Relaxed structures from a DFT study of the Σ61 (954)[-111] symmetric tilt grain boundary in bcc W

They can include metastable forms and reference structures, such as a clean host or a free molecule. Learned potentials proposed many of the starting structures, and made any amorphous part.

One form of the boundary (W118), relaxed in r2SCAN:
118
Lattice="2.7444 0 0 -0.9148 20.2088 0 0 0 34.2013" pbc="T T T"
W 2.244 4.512 0.178
W 2.235 0.013 0.619
W 1.317 15.718 1.064
W 1.325 11.27 1.243
W 1.33 6.825 1.364
W 1.323 2.346 1.628
W 0.4 18.026 2.172
W 0.408 13.58 2.488
W 0.416 9.141 2.608
W 0.414 4.676 2.751
W 0.395 0.148 3.137
W -0.505 15.875 3.675
W -0.496 11.447 3.868
W 2.246 6.995 3.958
W 2.232 2.504 4.152
W 1.323 18.158 4.78
W 1.336 13.747 5.125
W 1.337 9.298 5.22
W 1.329 4.838 5.303
W 1.294 0.304 5.617
W 0.44 16.036 6.34
W 0.422 7.125 6.534
W 0.432 11.588 6.49
W 0.399 2.672 6.635
W -0.459 18.307 7.477
W 2.23 4.949 7.849
W 2.251 9.394 7.821
W -0.478 13.883 7.781
W 2.179 0.49 8.005
W 1.282 2.762 9.114
W 1.334 7.184 9.098
W 1.351 11.655 9.094
W 1.414 16.181 9.064
W 0.447 0.463 10.324
W 0.416 4.961 10.45
W 0.442 9.393 10.469
W 0.464 13.904 10.489
W 0.55 18.209 10.822
W 1.457 2.64 11.736
W 1.424 7.111 11.838
W 1.426 11.573 11.869
W 1.439 15.999 12.018
W 2.31 0.268 12.725
W 2.337 4.815 13.042
W -0.418 9.277 13.126
W -0.417 13.722 13.22
W -0.406 18.13 13.551
W 0.528 2.48 14.197
W 0.515 6.97 14.393
W 0.51 11.424 14.48
W 0.507 15.85 14.675
W 1.42 0.124 15.196
W 1.433 4.653 15.588
W 1.422 9.118 15.732
W 1.413 13.557 15.857
W 1.417 18.002 16.17
W 2.343 2.324 16.714
W 2.341 6.802 16.976
W -0.412 11.248 17.095
W -0.415 15.696 17.278
W -0.406 20.196 17.72
W 0.513 4.49 18.164
W 0.504 8.939 18.344
W 0.5 13.384 18.464
W 0.507 17.862 18.729
W 1.43 2.182 19.272
W 1.422 6.629 19.589
W 1.414 11.068 19.709
W 1.416 15.532 19.852
W 1.435 20.06 20.238
W 2.334 4.334 20.776
W 2.326 8.762 20.969
W -0.417 13.214 21.059
W -0.402 17.705 21.252
W 0.507 2.05 21.881
W 0.493 6.462 22.226
W 0.492 10.91 22.32
W 0.501 15.371 22.403
W 0.536 19.905 22.718
W 1.389 4.173 23.441
W 1.397 8.621 23.591
W 1.408 13.084 23.635
W 1.431 17.537 23.736
W 2.288 1.902 24.578
W 2.308 6.326 24.882
W -0.422 10.814 24.922
W -0.401 15.26 24.95
W -0.349 19.719 25.106
W 0.416 4.028 26.165
W 0.479 8.554 26.194
W 0.495 13.025 26.199
W 0.547 17.446 26.214
W 1.383 19.746 27.424
W 1.366 6.304 27.589
W 1.387 10.816 27.569
W 1.414 15.248 27.551
W 1.28 1.999 27.922
W 0.373 17.569 28.837
W 0.406 13.097 28.938
W 0.403 8.636 28.97
W 0.391 4.21 29.118
W -0.481 19.941 29.826
W -0.507 15.394 30.143
W 2.247 10.931 30.227
W 2.246 6.487 30.32
W 2.236 2.078 30.651
W 1.302 17.729 31.297
W 1.314 13.239 31.494
W 1.32 8.785 31.58
W 1.322 4.359 31.775
W 0.409 20.085 32.296
W 0.397 15.556 32.689
W 0.408 11.09 32.833
W 0.417 6.652 32.958
W 0.412 2.207 33.27
W -0.514 17.885 33.815
W -0.512 13.407 34.076
W 2.242 8.961 34.196

One form of the boundary (W116), relaxed in r2SCAN:
116
Lattice="2.7444 0 0 -0.9148 20.2088 0 0 0 33.605" pbc="T T T"
W 2.445 4.536 0.117
W 2.443 0.069 0.595
W 1.522 15.85 1.009
W 1.527 11.377 1.171
W 1.535 6.874 1.276
W 1.525 2.371 1.6
W 0.617 18.14 2.143
W 0.612 13.708 2.415
W 0.62 9.216 2.498
W 0.621 4.708 2.656
W 0.61 0.199 3.241
W -0.308 16.011 3.634
W -0.3 11.544 3.748
W -0.291 7.051 3.815
W 2.427 2.523 4.111
W 1.55 18.287 4.811
W 1.529 13.852 5.013
W 1.536 4.888 5.146
W 1.537 9.359 5.056
W 1.555 0.283 6.005
W 0.628 7.174 6.349
W 0.624 11.638 6.323
W 0.58 16.185 6.328
W 0.602 2.708 6.507
W 2.452 4.995 7.637
W -0.31 9.421 7.622
W -0.283 13.899 7.609
W 1.352 18.463 7.769
W 1.874 2.695 8.827
W 1.568 7.193 8.886
W 1.584 11.643 8.892
W -0.604 16.183 9.069
W 0.311 0.323 9.413
W 0.362 4.893 10.197
W 0.393 9.362 10.26
W 0.37 13.848 10.305
W 0.312 18.29 10.542
W 1.148 2.516 11.252
W 1.208 7.042 11.544
W 1.211 11.532 11.598
W 1.23 16.002 11.723
W 2.114 0.187 12.13
W 2.134 4.7 12.695
W 2.139 9.204 12.844
W -0.605 13.694 12.933
W -0.621 18.127 13.211
W 0.286 2.361 13.751
W 0.311 6.865 14.072
W 0.305 11.366 14.17
W 0.297 15.835 14.342
W 1.21 0.059 14.771
W 1.221 4.526 15.228
W 1.225 9.022 15.402
W 1.216 13.518 15.518
W 1.212 17.985 15.831
W 2.131 2.214 16.326
W 2.138 6.679 16.623
W 2.133 11.179 16.731
W -0.615 15.672 16.919
W -0.614 20.139 17.397
W 0.307 4.358 17.812
W 0.303 8.831 17.973
W 0.294 13.335 18.078
W 0.305 17.837 18.402
W 1.212 2.069 18.945
W 1.218 6.501 19.218
W 1.21 10.993 19.301
W 1.208 15.501 19.458
W 1.219 20.01 20.044
W 2.138 4.198 20.437
W 2.13 8.665 20.55
W 2.121 13.157 20.618
W -0.598 17.686 20.913
W 0.28 1.922 21.614
W 0.301 6.357 21.816
W 0.293 10.85 21.858
W 0.293 15.321 21.948
W 0.275 19.926 22.808
W 1.249 4.024 23.13
W 1.205 8.571 23.125
W 1.202 13.035 23.152
W 1.227 17.501 23.31
W 2.112 6.31 24.411
W 2.139 10.788 24.425
W -0.623 15.214 24.44
W 0.477 1.746 24.571
W -0.044 17.514 25.63
W 0.245 8.566 25.694
W 0.261 13.016 25.688
W 2.433 4.025 25.872
W 1.518 19.886 26.215
W 1.468 15.316 27
W 1.46 6.361 27.107
W 1.437 10.847 27.062
W 1.518 1.919 27.345
W 0.682 17.693 28.054
W 0.622 13.167 28.347
W 0.619 8.677 28.4
W 0.6 4.207 28.526
W -0.284 20.022 28.933
W -0.304 15.509 29.497
W -0.31 11.005 29.646
W 2.435 6.514 29.735
W 2.451 2.082 30.013
W 1.543 17.847 30.554
W 1.519 13.344 30.874
W 1.525 8.843 30.972
W 1.532 4.373 31.145
W 0.62 20.15 31.573
W 0.608 15.683 32.03
W 0.605 11.187 32.205
W 0.614 6.691 32.32
W 0.618 2.223 32.633
W -0.301 17.995 33.128
W -0.308 13.529 33.426
W -0.303 9.03 33.534

One form of the boundary (W110), relaxed in r2SCAN:
110
Lattice="2.7444 0 0 -0.9148 20.2088 0 0 0 31.9101" pbc="T T T"
W 1.024 6.731 0.428
W 1.023 2.301 0.685
W 0.122 18.095 0.808
W 0.139 13.633 1.003
W 0.115 9.072 1.426
W 0.122 4.588 1.897
W 0.121 0.183 2.077
W 1.962 15.952 2.183
W 1.967 11.443 2.427
W 1.951 6.874 3.044
W 1.95 2.469 3.345
W 1.042 18.252 3.432
W 1.054 13.788 3.543
W 1.026 9.228 3.889
W 1.065 4.745 4.565
W 1.042 0.329 4.717
W 0.135 16.081 4.768
W 0.141 11.614 4.895
W 0.17 6.965 5.783
W -0.784 18.341 6.035
W 0.102 2.643 6.06
W 1.972 13.904 6.08
W 1.967 9.415 6.257
W 1.972 0.37 7.336
W 1.058 11.721 7.373
W 1.03 16.141 7.351
W 0.91 4.914 7.507
W 0.526 9.399 8.552
W 0.15 13.926 8.616
W 0.139 18.343 8.628
W 1.722 2.636 8.814
W 1.706 7.005 9.104
W 1.773 11.629 9.908
W 1.815 16.097 10
W 2.702 0.305 10.06
W -0.116 4.746 10.26
W -0.209 9.224 10.941
W -0.107 13.791 11.291
W -0.08 18.235 11.396
W 0.811 2.451 11.48
W 0.766 6.864 11.799
W 0.799 11.446 12.388
W 0.82 15.943 12.632
W 1.734 0.163 12.74
W 1.695 4.577 12.921
W 1.677 9.073 13.396
W 1.729 13.629 13.822
W 1.733 18.079 14.01
W 2.626 2.283 14.127
W -0.142 6.727 14.398
W -0.119 11.288 14.883
W -0.101 15.781 15.228
W -0.109 20.202 15.384
W 0.783 4.418 15.539
W 0.779 8.921 15.889
W 0.806 13.477 16.383
W 0.807 17.907 16.64
W 1.707 2.113 16.763
W 1.691 6.576 16.958
W 1.714 11.137 17.381
W 1.708 15.621 17.852
W 1.709 20.026 18.032
W -0.133 4.257 18.138
W -0.137 8.766 18.382
W -0.121 13.335 18.999
W -0.121 17.74 19.3
W 0.788 1.957 19.387
W 0.776 6.421 19.498
W 0.804 10.98 19.844
W 0.764 15.464 20.52
W 1.695 4.128 20.723
W 0.788 19.88 20.672
W 1.689 8.594 20.85
W 1.659 13.244 21.738
W 2.613 1.868 21.99
W -0.143 6.305 22.035
W 1.728 17.566 22.015
W -0.137 10.794 22.212
W 0.8 4.068 23.306
W 0.771 8.488 23.328
W -0.143 19.839 23.291
W 0.92 15.295 23.462
W 1.304 10.81 24.507
W 1.69 1.866 24.583
W 1.679 6.282 24.571
W 0.107 17.573 24.769
W 0.123 13.204 25.059
W 0.056 8.579 25.863
W 0.014 4.111 25.955
W -0.872 19.904 26.015
W 1.946 15.462 26.215
W 2.039 10.984 26.896
W 1.937 6.418 27.246
W 1.91 1.974 27.351
W 1.019 17.757 27.435
W 1.063 13.345 27.754
W 1.03 8.763 28.343
W 1.01 4.266 28.587
W 0.095 20.046 28.695
W 0.134 15.632 28.876
W 0.153 11.136 29.351
W 0.1 6.579 29.777
W 0.096 2.129 29.966
W -0.797 17.925 30.082
W 1.972 13.482 30.353
W 1.949 8.921 30.838
W 1.93 4.428 31.183
W 1.939 0.007 31.339
W 1.046 15.791 31.494
W 1.051 11.288 31.844

One form of the boundary (W114), relaxed in r2SCAN:
114
Lattice="2.7444 0 0 -0.9148 20.2088 0 0 0 33.0889" pbc="T T T"
W 1.049 6.721 0.15
W 1.042 2.248 0.523
W 0.127 18.081 0.893
W 0.132 13.633 1.167
W 0.141 9.095 1.314
W 0.131 4.551 1.586
W 0.134 0.139 2.046
W 1.964 15.956 2.351
W 1.977 11.455 2.508
W 1.976 6.912 2.664
W 1.967 2.392 3.187
W 1.037 18.244 3.556
W 1.03 13.797 3.739
W 1.063 9.272 3.83
W 1.042 4.718 4.088
W 1.074 0.288 4.744
W 0.164 11.601 5.036
W 0.13 16.113 4.955
W 0.161 7.092 5.137
W 0.175 2.467 5.964
W 1.849 18.448 6.328
W 1.944 9.424 6.366
W 1.811 13.936 6.372
W 1.976 4.889 6.48
W 1.113 7.197 7.6
W -0.11 11.714 7.717
W -0.075 16.199 7.726
W 0.922 0.479 7.76
W 0.497 4.929 8.799
W 0.749 9.477 8.971
W 0.814 13.933 8.997
W 0.844 18.413 9.065
W 1.723 2.558 9.397
W 1.753 7.141 10.151
W 1.706 11.648 10.266
W 1.739 16.129 10.337
W 2.649 0.326 10.546
W -0.198 4.751 11.226
W -0.119 9.318 11.486
W -0.111 13.832 11.578
W -0.106 18.274 11.753
W 0.777 2.42 12.13
W 0.792 6.949 12.642
W 0.787 11.494 12.801
W 0.798 15.988 12.959
W 1.706 0.168 13.253
W 1.687 4.586 13.722
W 1.702 9.126 13.997
W 1.701 13.668 14.151
W 1.707 18.113 14.419
W 2.613 2.282 14.79
W -0.132 6.754 15.161
W -0.136 11.308 15.338
W -0.13 15.824 15.566
W 0.788 0.016 15.925
W 0.782 4.421 16.291
W 0.782 8.933 16.52
W 0.78 13.488 16.695
W 0.787 17.961 17.067
W 1.703 2.128 17.437
W 1.698 6.576 17.711
W 1.688 11.114 17.858
W 1.699 15.658 18.13
W 1.696 20.07 18.59
W -0.135 4.253 18.896
W -0.148 8.754 19.053
W -0.147 13.297 19.208
W -0.137 17.817 19.732
W 0.793 1.965 20.101
W 0.8 6.412 20.283
W 0.766 10.937 20.374
W 0.787 15.491 20.632
W 0.756 19.921 21.288
W 1.7 4.095 21.499
W 1.666 8.607 21.58
W 1.669 13.117 21.681
W 1.655 17.741 22.508
W -0.02 1.761 22.873
W 0.019 6.272 22.916
W -0.114 10.785 22.91
W -0.147 15.32 23.024
W 0.717 13.012 24.145
W 1.904 4.01 24.271
W 1.939 8.495 24.261
W 0.907 19.73 24.304
W 1.332 15.28 25.343
W 1.015 6.276 25.542
W 1.081 10.732 25.515
W 0.985 1.796 25.609
W 0.107 17.651 25.942
W 0.077 13.068 26.696
W 0.124 8.561 26.811
W 0.091 4.08 26.882
W -0.819 19.883 27.09
W 2.027 15.458 27.771
W 1.949 10.891 28.03
W 1.941 6.377 28.122
W 1.935 1.935 28.297
W 1.052 17.789 28.674
W 1.037 13.26 29.186
W 1.042 8.715 29.345
W 1.031 4.22 29.504
W 0.124 20.041 29.798
W 0.143 15.623 30.266
W 0.128 11.083 30.541
W 0.128 6.54 30.696
W 0.122 2.095 30.963
W -0.783 17.927 31.334
W 1.962 13.455 31.705
W 1.965 8.901 31.882
W 1.96 4.384 32.111
W 1.042 20.193 32.469
W 1.047 15.788 32.836
W 1.048 11.276 33.064

The cleaved cell (W118), relaxed in r2SCAN:
118
Lattice="2.7444 0 0 -0.9148 20.2088 0 0 0 47.2013" pbc="T T F"
W 0.438 0.495 6.927
W 0.444 4.956 7.231
W 0.447 9.395 7.503
W 0.456 13.856 7.735
W 0.471 18.391 7.943
W 1.414 2.657 8.18
W 1.423 7.105 8.475
W 1.427 11.566 8.717
W 1.472 16.057 8.931
W 2.361 0.333 9.315
W 2.381 4.799 9.64
W -0.36 9.25 9.912
W -0.361 13.727 10.134
W -0.372 18.211 10.414
W 0.54 2.492 10.772
W 0.539 6.939 11.076
W 0.541 11.398 11.311
W 0.545 15.883 11.536
W 1.438 0.172 11.902
W 1.443 4.633 12.256
W 1.445 9.077 12.524
W 1.439 13.549 12.73
W 1.439 18.047 12.99
W 2.353 2.334 13.374
W 2.353 6.77 13.692
W -0.396 11.219 13.907
W -0.395 15.713 14.109
W 0.529 0.018 14.449
W 0.531 4.475 14.851
W 0.529 8.903 15.109
W 0.527 13.374 15.281
W 0.529 17.891 15.52
W 1.446 2.185 15.967
W 1.441 6.6 16.31
W 1.439 11.04 16.492
W 1.44 15.536 16.649
W 1.448 20.077 16.99
W 2.351 4.317 17.492
W 2.345 8.728 17.729
W -0.395 13.198 17.853
W -0.384 17.715 18.034
W 0.521 2.046 18.606
W 0.507 6.432 18.967
W 0.51 10.879 19.097
W 0.517 15.362 19.189
W 0.549 19.91 19.482
W 1.404 4.149 20.178
W 1.412 8.582 20.355
W 1.425 13.06 20.414
W 1.45 17.535 20.508
W 2.304 1.884 21.309
W 2.323 6.286 21.637
W -0.403 10.778 21.69
W -0.379 15.244 21.721
W -0.339 19.709 21.873
W 0.427 3.993 22.927
W 0.498 8.509 22.954
W 0.52 12.996 22.962
W 0.576 17.435 22.982
W 1.383 19.739 24.19
W 1.385 10.771 24.329
W 1.413 15.228 24.308
W 1.355 6.257 24.36
W 1.274 1.987 24.711
W 0.345 17.564 25.594
W 0.389 8.591 25.737
W 0.394 13.068 25.69
W 0.374 4.185 25.918
W -0.498 19.948 26.598
W -0.521 15.386 26.886
W 2.237 10.897 26.976
W 2.232 6.454 27.11
W 2.226 2.072 27.463
W 1.286 17.742 28.045
W 1.3 13.22 28.223
W 1.306 8.75 28.345
W 1.308 4.344 28.59
W 0.394 20.103 29.08
W 0.384 15.561 29.414
W 0.397 11.063 29.571
W 0.404 6.625 29.762
W 0.4 2.212 30.102
W -0.523 17.917 30.556
W -0.519 13.397 30.79
W 2.233 8.926 30.968
W 2.236 4.5 31.228
W 2.231 0.048 31.628
W 1.311 15.741 31.961
W 1.318 11.244 32.165
W 1.324 6.795 32.389
W 1.32 2.356 32.71
W 0.391 18.079 33.093
W 0.39 13.577 33.353
W 0.4 9.106 33.565
W 0.4 4.661 33.831
W 0.4 0.193 34.186
W -0.517 15.911 34.505
W -0.512 11.423 34.735
W 2.234 6.964 34.976
W 2.228 2.511 35.282
W 1.333 18.239 35.668
W 1.329 13.753 35.937
W 1.33 9.279 36.171
W 1.332 4.826 36.439
W 1.333 0.351 36.774
W 0.427 16.084 37.093
W 0.428 11.597 37.337
W 0.427 7.134 37.59
W 0.408 2.675 37.882
W -0.481 18.412 38.274
W -0.528 13.921 38.525
W 2.212 9.446 38.766
W 2.207 4.991 39.033
W 2.179 0.528 39.252
W 1.249 16.222 39.493
W 1.239 11.742 39.742
W 1.236 7.287 39.997
W 1.228 2.829 40.274

The cleaved cell (W118), relaxed in r2SCAN:
118
Lattice="2.7444 0 0 -0.9148 20.2088 0 0 0 47.2013" pbc="T T F"
W 2.26 2.795 6.53
W 0.443 0.521 7.544
W 0.453 4.939 7.852
W 0.448 9.402 8.183
W 0.441 13.865 8.423
W 0.499 18.412 8.615
W 1.402 2.647 8.923
W 1.46 7.099 9.134
W 1.422 11.562 9.401
W 1.441 16.068 9.615
W 2.335 0.325 10.022
W 2.365 4.805 10.343
W -0.366 9.243 10.591
W -0.372 13.727 10.819
W -0.378 18.206 11.109
W 0.506 2.491 11.509
W 0.534 6.941 11.762
W 0.533 11.397 11.996
W 0.529 15.881 12.22
W 1.424 0.162 12.594
W 1.432 4.641 12.951
W 1.434 9.077 13.207
W 1.427 13.547 13.415
W 1.432 18.042 13.68
W 2.349 2.332 14.075
W 2.345 6.772 14.382
W -0.408 11.217 14.593
W -0.407 15.71 14.796
W 0.518 0.016 15.145
W 0.52 4.474 15.549
W 0.519 8.902 15.797
W 0.516 13.37 15.969
W 0.519 17.886 16.212
W 1.432 2.184 16.671
W 1.43 6.601 17.003
W 1.427 11.039 17.18
W 1.429 15.532 17.338
W 1.438 20.073 17.685
W 2.34 4.319 18.189
W 2.334 8.727 18.421
W -0.405 13.196 18.542
W -0.394 17.711 18.726
W 0.513 2.044 19.301
W 0.497 6.433 19.66
W 0.5 10.879 19.787
W 0.508 15.359 19.878
W 0.54 19.908 20.173
W 1.395 4.148 20.872
W 1.402 8.582 21.047
W 1.416 13.059 21.104
W 1.441 17.532 21.199
W 2.292 1.884 22.008
W 2.313 6.285 22.331
W -0.411 10.778 22.381
W -0.389 15.243 22.412
W -0.348 19.706 22.564
W 0.416 3.994 23.624
W 0.49 8.51 23.648
W 0.51 12.996 23.653
W 0.569 17.435 23.674
W 1.373 19.745 24.88
W 1.377 10.772 25.021
W 1.404 15.228 25
W 1.349 6.259 25.054
W 1.269 1.99 25.411
W 0.334 17.568 26.285
W 0.38 8.592 26.43
W 0.386 13.07 26.381
W 0.365 4.187 26.612
W -0.507 19.949 27.289
W -0.531 15.389 27.576
W 2.229 10.898 27.668
W 2.224 6.455 27.804
W 2.214 2.074 28.158
W 1.278 17.745 28.736
W 1.293 13.222 28.914
W 1.299 8.751 29.037
W 1.301 4.344 29.286
W 0.386 20.108 29.773
W 0.376 15.564 30.105
W 0.389 11.064 30.262
W 0.396 6.626 30.456
W 0.395 2.213 30.804
W -0.531 17.921 31.247
W -0.527 13.398 31.479
W 2.227 8.927 31.658
W 2.231 4.501 31.924
W 2.225 0.05 32.324
W 1.302 15.743 32.65
W 1.311 11.245 32.856
W 1.316 6.793 33.082
W 1.309 2.358 33.408
W 0.381 18.082 33.783
W 0.383 13.58 34.041
W 0.392 9.106 34.253
W 0.402 4.655 34.527
W 0.395 0.202 34.877
W -0.525 15.913 35.191
W 2.222 11.423 35.424
W 2.227 6.963 35.667
W 2.248 2.511 36.016
W 1.322 18.246 36.355
W 1.316 13.753 36.626
W 1.324 9.281 36.857
W 1.334 4.816 37.138
W 1.342 0.365 37.475
W 0.416 16.082 37.778
W 0.416 11.598 38.027
W 0.403 7.13 38.274
W 0.435 2.682 38.636
W -0.535 18.414 38.941
W -0.544 13.921 39.214
W 2.197 9.445 39.449
W 2.177 4.988 39.625
W 2.159 0.513 39.876
W 1.232 16.234 40.175
W 1.226 11.743 40.43
W 1.225 7.276 40.671
